Relaxed structures from a DFT study of the Al adatom on Al/Li-terminated L12 Al3Li(111)

They can include metastable forms and reference structures, such as a clean host or a free molecule. Learned potentials proposed many of the starting structures, and made any amorphous part.

The clean face (15 Al and 5 Li atoms), relaxed in r2SCAN with the first 8 atoms held:
20
Lattice="5.6582 0 0 2.8291 4.9002 0 0 0 24" pbc="T T F"
Li 2.829 1.633 6.5
Al 5.658 1.633 6.5
Al 4.244 4.083 6.5
Al 7.073 4.083 6.5
Li 0 0 8.81
Al 2.829 0 8.81
Al 1.415 2.45 8.81
Al 4.244 2.45 8.81
Al 1.409 0.823 11.126
Al 4.249 0.823 11.126
Al 2.829 3.289 11.142
Li 5.658 3.276 11.104
Li 2.829 1.623 13.428
Al 5.658 1.652 13.414
Al 4.261 4.073 13.438
Al 7.056 4.073 13.438
Al 5.658 0.033 15.688
Al 4.256 2.481 15.723
Al 7.06 2.481 15.723
Li 2.829 0.023 16.078

A slab (45 Al and 15 Li atoms), relaxed in r2SCAN with the first 24 atoms held:
60
Lattice="8.4873 -4.9002 0 8.4873 4.9002 0 0 0 24" pbc="T T F"
Li 5.658 -3.267 6.5
Al 8.487 -3.267 6.5
Al 1.415 -0.817 6.5
Al 4.244 -0.817 6.5
Al 7.073 -0.817 6.5
Al 9.902 -0.817 6.5
Al 12.731 -0.817 6.5
Li 2.829 1.633 6.5
Al 5.658 1.633 6.5
Li 8.487 1.633 6.5
Al 11.316 1.633 6.5
Al 7.073 4.083 6.5
Al 4.244 -2.45 8.81
Al 7.073 -2.45 8.81
Al 9.902 -2.45 8.81
Li 0 0 8.81
Al 2.829 0 8.81
Li 5.658 0 8.81
Al 8.487 0 8.81
Li 11.316 0 8.81
Al 14.146 0 8.81
Al 4.244 2.45 8.81
Al 7.073 2.45 8.81
Al 9.902 2.45 8.81
Al 7.08 -4.081 11.116
Al 9.894 -4.081 11.116
Li 2.829 -1.628 11.099
Al 5.658 -1.615 11.133
Li 8.487 -1.628 11.099
Al 11.316 -1.615 11.133
Li 14.146 -1.628 11.099
Al 4.251 0.819 11.116
Al 7.065 0.819 11.116
Al 9.91 0.819 11.116
Al 12.723 0.819 11.116
Al 8.487 3.286 11.133
Al 8.487 -3.254 13.403
Al 4.227 -0.837 13.425
Al 7.089 -0.837 13.425
Al 9.885 -0.837 13.425
Al 12.748 -0.837 13.425
Li 2.829 1.614 13.419
Al 5.658 1.646 13.403
Li 8.487 1.614 13.419
Al 11.316 1.646 13.403
Li 14.146 1.614 13.419
Al 7.056 4.063 13.425
Al 9.918 4.063 13.425
Al 8.487 -4.87 15.68
Al 4.226 -2.418 15.714
Al 7.091 -2.418 15.714
Al 9.884 -2.418 15.714
Al 12.749 -2.418 15.714
Al 5.658 0.03 15.68
Al 11.316 0.03 15.68
Al 7.055 2.483 15.714
Al 9.92 2.483 15.714
Li 2.829 0.02 16.071
Li 8.487 0.02 16.071
Li 14.146 0.02 16.071

A slab (46 Al and 15 Li atoms), relaxed in r2SCAN with the first 24 atoms held:
61
Lattice="8.4873 -4.9002 0 8.4873 4.9002 0 0 0 24" pbc="T T F"
Li 5.658 -3.267 6.5
Al 8.487 -3.267 6.5
Al 1.415 -0.817 6.5
Al 4.244 -0.817 6.5
Al 7.073 -0.817 6.5
Al 9.902 -0.817 6.5
Al 12.731 -0.817 6.5
Li 2.829 1.633 6.5
Al 5.658 1.633 6.5
Li 8.487 1.633 6.5
Al 11.316 1.633 6.5
Al 7.073 4.083 6.5
Al 4.244 -2.45 8.81
Al 7.073 -2.45 8.81
Al 9.902 -2.45 8.81
Li 0 0 8.81
Al 2.829 0 8.81
Li 5.658 0 8.81
Al 8.487 0 8.81
Li 11.316 0 8.81
Al 14.146 0 8.81
Al 4.244 2.45 8.81
Al 7.073 2.45 8.81
Al 9.902 2.45 8.81
Al 7.081 -4.08 11.116
Al 9.9 -4.082 11.114
Li 2.832 -1.629 11.114
Al 5.657 -1.607 11.135
Li 8.485 -1.626 11.098
Al 11.306 -1.618 11.134
Li 14.144 -1.624 11.098
Al 4.25 0.823 11.111
Al 7.063 0.823 11.113
Al 9.904 0.822 11.125
Al 12.726 0.823 11.125
Al 8.501 3.282 11.137
Li 5.661 -3.258 13.38
Al 8.497 -3.259 13.395
Al 1.441 -0.831 13.441
Al 4.228 -0.81 13.433
Al 7.095 -0.817 13.414
Al 9.875 -0.84 13.429
Al 12.753 -0.82 13.407
Al 15.548 -0.822 13.395
Li 2.827 1.618 13.408
Li 8.49 1.62 13.425
Al 5.659 1.674 13.387
Al 11.306 1.65 13.434
Al 8.481 -4.863 15.691
Al 7.108 -2.452 15.697
Al 4.29 -2.441 15.689
Al 9.903 -2.44 15.717
Al 5.679 0.01 15.685
Al 11.311 -0.002 15.663
Al 14.15 0.014 15.716
Al 4.27 2.456 15.703
Al 7.036 2.476 15.707
Al 9.863 2.489 15.752
Li 2.842 -0.012 16.071
Li 8.504 0.019 16.075
Li 11.389 1.592 17.856

A slab (46 Al and 15 Li atoms), relaxed in r2SCAN with the first 24 atoms held:
61
Lattice="8.4873 -4.9002 0 8.4873 4.9002 0 0 0 24" pbc="T T F"
Li 5.658 -3.267 6.5
Al 8.487 -3.267 6.5
Al 1.415 -0.817 6.5
Al 4.244 -0.817 6.5
Al 7.073 -0.817 6.5
Al 9.902 -0.817 6.5
Al 12.731 -0.817 6.5
Li 2.829 1.633 6.5
Al 5.658 1.633 6.5
Li 8.487 1.633 6.5
Al 11.316 1.633 6.5
Al 7.073 4.083 6.5
Al 4.244 -2.45 8.81
Al 7.073 -2.45 8.81
Al 9.902 -2.45 8.81
Li 0 0 8.81
Al 2.829 0 8.81
Li 5.658 0 8.81
Al 8.487 0 8.81
Li 11.316 0 8.81
Al 14.146 0 8.81
Al 4.244 2.45 8.81
Al 7.073 2.45 8.81
Al 9.902 2.45 8.81
Al 7.075 -4.083 11.117
Al 9.895 -4.081 11.117
Li 2.837 -1.626 11.1
Al 5.658 -1.606 11.136
Li 8.48 -1.626 11.099
Al 11.307 -1.62 11.135
Al 4.25 0.82 11.121
Al 7.066 0.82 11.121
Al 9.908 0.819 11.117
Al 12.729 0.818 11.117
Li 5.658 3.265 11.115
Al 8.497 3.28 11.135
Li 5.658 -3.254 13.376
Al 8.487 -3.256 13.397
Al 1.442 -0.83 13.419
Al 4.226 -0.819 13.428
Al 7.091 -0.819 13.428
Al 9.875 -0.83 13.419
Al 12.75 -0.816 13.414
Al 15.541 -0.816 13.414
Li 2.82 1.625 13.418
Li 8.496 1.625 13.418
Al 11.317 1.644 13.397
Al 5.658 1.671 13.432
Al 8.5 -4.85 15.697
Al 7.086 -2.456 15.708
Al 9.879 -2.4 15.721
Al 12.71 -2.406 15.709
Al 5.658 -0.022 15.688
Al 14.146 0.016 15.726
Al 11.304 0.051 15.697
Al 12.718 2.444 15.708
Al 7.094 2.494 15.709
Al 9.925 2.5 15.721
Li 2.85 0.036 16.064
Li 8.466 0.036 16.064
Li 5.658 1.661 17.869

A slab (46 Al and 15 Li atoms), relaxed in r2SCAN with the first 24 atoms held:
61
Lattice="8.4873 -4.9002 0 8.4873 4.9002 0 0 0 24" pbc="T T F"
Li 5.658 -3.267 6.5
Al 8.487 -3.267 6.5
Al 1.415 -0.817 6.5
Al 4.244 -0.817 6.5
Al 7.073 -0.817 6.5
Al 9.902 -0.817 6.5
Al 12.731 -0.817 6.5
Li 2.829 1.633 6.5
Al 5.658 1.633 6.5
Li 8.487 1.633 6.5
Al 11.316 1.633 6.5
Al 7.073 4.083 6.5
Al 4.244 -2.45 8.81
Al 7.073 -2.45 8.81
Al 9.902 -2.45 8.81
Li 0 0 8.81
Al 2.829 0 8.81
Li 5.658 0 8.81
Al 8.487 0 8.81
Li 11.316 0 8.81
Al 14.146 0 8.81
Al 4.244 2.45 8.81
Al 7.073 2.45 8.81
Al 9.902 2.45 8.81
Al 7.08 -4.081 11.118
Al 9.898 -4.08 11.116
Li 2.832 -1.632 11.108
Al 5.661 -1.61 11.134
Li 8.484 -1.623 11.095
Al 11.304 -1.621 11.133
Li 14.147 -1.631 11.106
Al 4.249 0.816 11.112
Al 7.065 0.823 11.12
Al 9.906 0.821 11.124
Al 12.728 0.816 11.119
Al 8.497 3.279 11.14
Li 5.667 -3.263 13.383
Al 8.497 -3.245 13.391
Al 4.234 -0.827 13.429
Al 7.093 -0.814 13.429
Al 9.883 -0.827 13.429
Al 12.744 -0.829 13.407
Al 15.536 -0.825 13.41
Li 2.821 1.614 13.416
Li 8.496 1.627 13.423
Al 11.326 1.638 13.414
Al 5.649 1.666 13.397
Al 9.935 4.059 13.43
Al 8.509 -4.829 15.636
Al 4.268 -2.462 15.721
Al 7.1 -2.436 15.708
Al 9.911 -2.387 15.723
Al 12.736 -2.435 15.713
Al 5.649 -0.011 15.697
Al 11.343 0.033 15.708
Al 14.172 -0.004 15.731
Al 7.013 2.441 15.693
Al 9.948 2.477 15.735
Li 2.826 0.006 16.069
Li 8.492 0.037 16.07
Li 8.388 3.4 17.86

A slab (46 Al and 15 Li atoms), relaxed in r2SCAN with the first 24 atoms held:
61
Lattice="8.4873 -4.9002 0 8.4873 4.9002 0 0 0 24" pbc="T T F"
Li 5.658 -3.267 6.5
Al 8.487 -3.267 6.5
Al 1.415 -0.817 6.5
Al 4.244 -0.817 6.5
Al 7.073 -0.817 6.5
Al 9.902 -0.817 6.5
Al 12.731 -0.817 6.5
Li 2.829 1.633 6.5
Al 5.658 1.633 6.5
Li 8.487 1.633 6.5
Al 11.316 1.633 6.5
Al 7.073 4.083 6.5
Al 4.244 -2.45 8.81
Al 7.073 -2.45 8.81
Al 9.902 -2.45 8.81
Li 0 0 8.81
Al 2.829 0 8.81
Li 5.658 0 8.81
Al 8.487 0 8.81
Li 11.316 0 8.81
Al 14.146 0 8.81
Al 4.244 2.45 8.81
Al 7.073 2.45 8.81
Al 9.902 2.45 8.81
Al 7.077 -4.081 11.126
Al 9.897 -4.08 11.12
Li 2.835 -1.625 11.098
Al 5.657 -1.606 11.135
Li 8.484 -1.63 11.101
Al 11.305 -1.622 11.135
Li 14.146 -1.629 11.109
Al 4.252 0.822 11.121
Al 7.067 0.821 11.111
Al 9.908 0.82 11.118
Al 12.727 0.823 11.121
Al 8.499 3.279 11.132
Li 5.65 -3.255 13.39
Al 8.482 -3.26 13.403
Al 1.433 -0.827 13.427
Al 4.226 -0.81 13.432
Al 7.084 -0.818 13.422
Al 9.868 -0.845 13.421
Al 12.754 -0.822 13.411
Li 2.816 1.624 13.418
Li 8.497 1.617 13.419
Al 5.668 1.672 13.397
Al 11.312 1.659 13.397
Al 7.058 4.069 13.415
Al 11.272 0.067 15.62
Al 8.492 -4.848 15.706
Al 7.091 -2.441 15.71
Al 9.906 -2.405 15.749
Al 5.668 -0.005 15.691
Al 14.155 0.029 15.706
Al 4.266 2.435 15.677
Al 7.056 2.474 15.733
Al 9.895 2.513 15.728
Al 12.718 2.453 15.734
Li 2.835 0.016 16.064
Li 8.479 0.023 16.065
Li 12.514 -0.811 17.854

A slab (46 Al and 15 Li atoms), relaxed in r2SCAN with the first 24 atoms held:
61
Lattice="8.4873 -4.9002 0 8.4873 4.9002 0 0 0 24" pbc="T T F"
Li 5.658 -3.267 6.5
Al 8.487 -3.267 6.5
Al 1.415 -0.817 6.5
Al 4.244 -0.817 6.5
Al 7.073 -0.817 6.5
Al 9.902 -0.817 6.5
Al 12.731 -0.817 6.5
Li 2.829 1.633 6.5
Al 5.658 1.633 6.5
Li 8.487 1.633 6.5
Al 11.316 1.633 6.5
Al 7.073 4.083 6.5
Al 4.244 -2.45 8.81
Al 7.073 -2.45 8.81
Al 9.902 -2.45 8.81
Li 0 0 8.81
Al 2.829 0 8.81
Li 5.658 0 8.81
Al 8.487 0 8.81
Li 11.316 0 8.81
Al 14.146 0 8.81
Al 4.244 2.45 8.81
Al 7.073 2.45 8.81
Al 9.902 2.45 8.81
Al 7.077 -4.077 11.13
Li 2.836 -1.629 11.109
Al 5.658 -1.607 11.146
Li 8.48 -1.63 11.109
Al 11.303 -1.62 11.129
Li 14.146 -1.624 11.106
Al 1.414 0.815 11.114
Al 4.257 0.825 11.111
Al 7.06 0.825 11.111
Al 9.902 0.815 11.114
Al 12.726 0.823 11.13
Al 8.501 3.28 11.13
Li 5.658 -3.255 13.396
Al 8.504 -3.263 13.413
Al 4.225 -0.805 13.437
Al 7.092 -0.805 13.437
Al 9.878 -0.835 13.432
Al 12.741 -0.822 13.416
Li 2.827 1.621 13.404
Li 8.489 1.621 13.404
Al 11.3 1.637 13.413
Al 5.658 1.674 13.389
Al 7.063 4.078 13.416
Al 9.926 4.065 13.432
Al 8.484 -4.864 15.727
Al 7.126 -2.438 15.685
Al 9.933 -2.417 15.727
Al 5.658 -0.013 15.714
Al 11.32 0.036 15.727
Al 14.145 -0.015 15.711
Al 4.27 2.448 15.703
Al 7.046 2.448 15.702
Al 9.871 2.483 15.727
Al 12.678 2.462 15.685
Li 2.825 0.011 16.062
Li 8.491 0.011 16.061
Li 5.658 -3.116 17.866

A slab (46 Al and 15 Li atoms), relaxed in r2SCAN with the first 24 atoms held:
61
Lattice="8.4873 -4.9002 0 8.4873 4.9002 0 0 0 24" pbc="T T F"
Li 5.658 -3.267 6.5
Al 8.487 -3.267 6.5
Al 1.415 -0.817 6.5
Al 4.244 -0.817 6.5
Al 7.073 -0.817 6.5
Al 9.902 -0.817 6.5
Al 12.731 -0.817 6.5
Li 2.829 1.633 6.5
Al 5.658 1.633 6.5
Li 8.487 1.633 6.5
Al 11.316 1.633 6.5
Al 7.073 4.083 6.5
Al 4.244 -2.45 8.81
Al 7.073 -2.45 8.81
Al 9.902 -2.45 8.81
Li 0 0 8.81
Al 2.829 0 8.81
Li 5.658 0 8.81
Al 8.487 0 8.81
Li 11.316 0 8.81
Al 14.146 0 8.81
Al 4.244 2.45 8.81
Al 7.073 2.45 8.81
Al 9.902 2.45 8.81
Al 7.074 -4.082 11.111
Al 9.893 -4.08 11.111
Li 2.835 -1.619 11.096
Al 5.658 -1.606 11.136
Li 8.481 -1.619 11.096
Al 11.323 -1.618 11.139
Li 14.145 -1.627 11.101
Al 4.258 0.828 11.109
Al 7.058 0.828 11.109
Al 9.911 0.821 11.111
Al 12.729 0.818 11.111
Al 8.48 3.282 11.139
Al 8.47 -3.242 13.386
Al 4.229 -0.822 13.421
Al 7.087 -0.822 13.421
Al 9.882 -0.833 13.396
Al 12.748 -0.836 13.445
Li 2.822 1.612 13.429
Al 5.658 1.641 13.423
Li 8.495 1.612 13.429
Li 14.145 1.605 13.404
Al 11.333 1.659 13.386
Al 7.056 4.065 13.445
Al 9.921 4.067 13.396
Al 8.532 -4.852 15.651
Al 4.238 -2.432 15.683
Al 7.077 -2.432 15.683
Al 9.841 -2.394 15.693
Al 12.637 -2.383 15.729
Al 5.657 -0.011 15.652
Al 11.271 0.048 15.65
Al 7.166 2.517 15.728
Al 9.962 2.507 15.693
Li 14.145 -0.028 16.226
Li 2.885 0.063 16.335
Li 8.43 0.063 16.336
Al 5.658 1.666 17.721

A slab (46 Al and 15 Li atoms), relaxed in r2SCAN with the first 24 atoms held:
61
Lattice="8.4873 -4.9002 0 8.4873 4.9002 0 0 0 24" pbc="T T F"
Li 5.658 -3.267 6.5
Al 8.487 -3.267 6.5
Al 1.415 -0.817 6.5
Al 4.244 -0.817 6.5
Al 7.073 -0.817 6.5
Al 9.902 -0.817 6.5
Al 12.731 -0.817 6.5
Li 2.829 1.633 6.5
Al 5.658 1.633 6.5
Li 8.487 1.633 6.5
Al 11.316 1.633 6.5
Al 7.073 4.083 6.5
Al 4.244 -2.45 8.81
Al 7.073 -2.45 8.81
Al 9.902 -2.45 8.81
Li 0 0 8.81
Al 2.829 0 8.81
Li 5.658 0 8.81
Al 8.487 0 8.81
Li 11.316 0 8.81
Al 14.146 0 8.81
Al 4.244 2.45 8.81
Al 7.073 2.45 8.81
Al 9.902 2.45 8.81
Al 7.081 -4.089 11.108
Al 9.895 -4.076 11.121
Li 2.829 -1.63 11.085
Al 5.646 -1.626 11.131
Li 8.484 -1.632 11.102
Al 11.316 -1.628 11.12
Al 4.25 0.824 11.121
Al 7.064 0.812 11.108
Al 9.908 0.802 11.113
Al 12.725 0.802 11.113
Li 5.661 3.268 11.102
Al 8.5 3.274 11.131
Al 8.473 -3.252 13.406
Al 7.071 -0.851 13.415
Al 9.872 -0.852 13.408
Al 12.761 -0.852 13.408
Al 4.222 -0.842 13.416
Al 5.672 1.648 13.406
Li 8.495 1.591 13.424
Al 11.317 1.636 13.39
Li 14.138 1.591 13.424
Al 7.075 4.049 13.415
Al 9.924 4.058 13.416
Li 2.829 1.616 13.459
Al 11.317 0.033 15.611
Al 8.472 -4.875 15.66
Al 4.214 -2.395 15.692
Al 7.018 -2.418 15.707
Al 9.751 -2.435 15.748
Al 5.674 0.025 15.66
Al 4.395 2.466 15.748
Al 7.128 2.482 15.707
Al 9.932 2.506 15.692
Li 8.525 0.001 16.311
Li 14.108 0.001 16.311
Li 2.829 0.094 16.276
Al 11.317 -1.642 17.746
